Relaxed structures: Pm-3m KHgF3(100) on Fm-3m KCl(100)

1 cell of KHgF3(100) on 1 of KCl(100), with [001] along [011]; the film is strained by −2.2% and −2.2% in the plane and +2.1% along its normal. The learned potential PET-MAD placed the film on the substrate, for up to three pairs of terminations. DFT then relaxed up to 6 Å on each side of the interface, with the rest of the substrate held and the rest of the film rigid, and the same atoms of each slab alone.

The interface (6 Cl, 15 F, 5 Hg and 11 K atoms), relaxed in r2SCAN+rVV10:
37
Lattice="4.4126 0 0 0 4.4126 0 0 0 51.84" pbc="T T F"
Cl 4.41 0.002 6.694
K 2.205 2.208 6.72
K 0.007 0.005 9.812
Cl 2.209 2.209 9.812
Cl 0 0 12.936
K 2.206 2.206 12.936
K 0 0 16.056
Cl 2.206 2.206 16.056
K 2.205 2.199 19.128
Cl 4.412 4.405 19.26
Cl 2.199 2.189 22.152
K 0.014 4.394 22.685
F 4.351 2.185 24.452
Hg 2.146 2.185 24.754
F 1.78 4.391 25.243
F 2.749 2.183 26.949
K 4.256 4.389 27.061
F 0.091 2.181 29.206
Hg 2.298 2.181 29.206
F 2.298 4.387 29.206
F 2.298 2.181 31.507
K 0.091 4.387 31.507
F 0.091 2.181 33.808
Hg 2.298 2.181 33.808
F 2.298 4.387 33.808
F 2.298 2.181 36.11
K 0.091 4.387 36.11
F 0.091 2.181 38.411
Hg 2.298 2.181 38.411
F 2.298 4.387 38.411
K 4.246 4.392 40.543
F 2.73 2.156 40.686
F 1.786 4.306 42.362
Hg 2.111 2.096 42.901
F 4.313 1.817 43.294
K 4.383 4.083 44.758
F 2.166 2.78 45.054

The strained slab of Pm-3m KHgF3(100) alone (15 F, 5 Hg and 5 K atoms), relaxed in r2SCAN+rVV10:
25
Lattice="4.4126 0 0 0 4.4126 0 0 0 34.56" pbc="T T F"
F 4.294 2.176 6.989
Hg 2.079 2.175 7.261
F 1.95 4.381 7.672
F 2.701 2.174 9.461
K 4.234 4.379 9.48
F 0.117 2.17 11.733
Hg 2.323 2.17 11.733
F 2.323 4.376 11.733
F 2.323 2.17 14.034
K 0.117 4.376 14.034
F 0.117 2.17 16.336
Hg 2.323 2.17 16.336
F 2.323 4.376 16.336
F 2.323 2.17 18.637
K 0.117 4.376 18.637
F 0.117 2.17 20.939
Hg 2.323 2.17 20.939
F 2.323 4.376 20.939
K 4.272 4.381 23.07
F 2.756 2.145 23.214
F 1.811 4.295 24.889
Hg 2.137 2.084 25.428
F 4.338 1.806 25.822
K 4.409 4.072 27.286
F 2.192 2.769 27.581

The interface (6 Cl, 15 F, 5 Hg and 11 K atoms), relaxed in r2SCAN+rVV10:
37
Lattice="4.4126 0 0 0 4.4126 0 0 0 51.84" pbc="T T F"
Cl 4.41 0.002 6.567
K 2.205 2.208 6.593
K 0.007 0.005 9.685
Cl 2.209 2.209 9.686
Cl 0 0 12.81
K 2.206 2.206 12.81
K 0 0 15.93
Cl 2.206 2.206 15.93
K 2.222 2.2 19.046
Cl 0.016 4.406 19.063
Cl 2.237 2.193 22.163
K 0.031 4.382 22.205
F 0.049 0.23 24.802
K 2.243 1.602 25.149
F 2.301 3.747 26.618
Hg 0.094 3.982 26.963
F 0.401 1.783 27.498
F 3.854 4.03 29.15
K 2.368 1.841 29.29
F 4.323 1.836 31.405
F 2.117 4.043 31.405
Hg 4.323 4.043 31.405
K 2.117 1.836 33.706
F 4.323 4.043 33.706
F 4.323 1.836 36.008
F 2.117 4.043 36.008
Hg 4.323 4.043 36.008
K 2.117 1.836 38.309
F 4.323 4.043 38.309
F 4.323 1.836 40.61
F 2.117 4.043 40.61
Hg 4.323 4.043 40.61
F 4.324 4.039 42.898
K 2.11 1.823 42.998
F 4.31 1.826 45.11
F 2.107 4.025 45.054
Hg 4.313 4.034 45.211

The strained slab of Pm-3m KHgF3(100) alone (15 F, 5 Hg and 5 K atoms), relaxed in r2SCAN+rVV10:
25
Lattice="4.4126 0 0 0 4.4126 0 0 0 33.6" pbc="T T F"
F 0.058 0.251 6.629
K 2.25 1.537 6.895
F 2.314 3.68 8.342
Hg 0.108 3.959 8.76
F 0.427 1.763 9.309
F 3.861 4.016 10.944
K 2.385 1.831 11.093
F 4.321 1.841 13.216
F 2.114 4.047 13.216
Hg 4.321 4.047 13.216
K 2.114 1.841 15.517
F 4.321 4.047 15.517
F 4.321 1.841 17.819
F 2.114 4.047 17.819
Hg 4.321 4.047 17.819
K 2.114 1.841 20.12
F 4.321 4.047 20.12
F 4.321 1.841 22.422
F 2.114 4.047 22.422
Hg 4.321 4.047 22.422
F 4.322 4.044 24.709
K 2.107 1.828 24.81
F 4.307 1.83 26.921
F 2.104 4.03 26.865
Hg 4.31 4.039 27.022
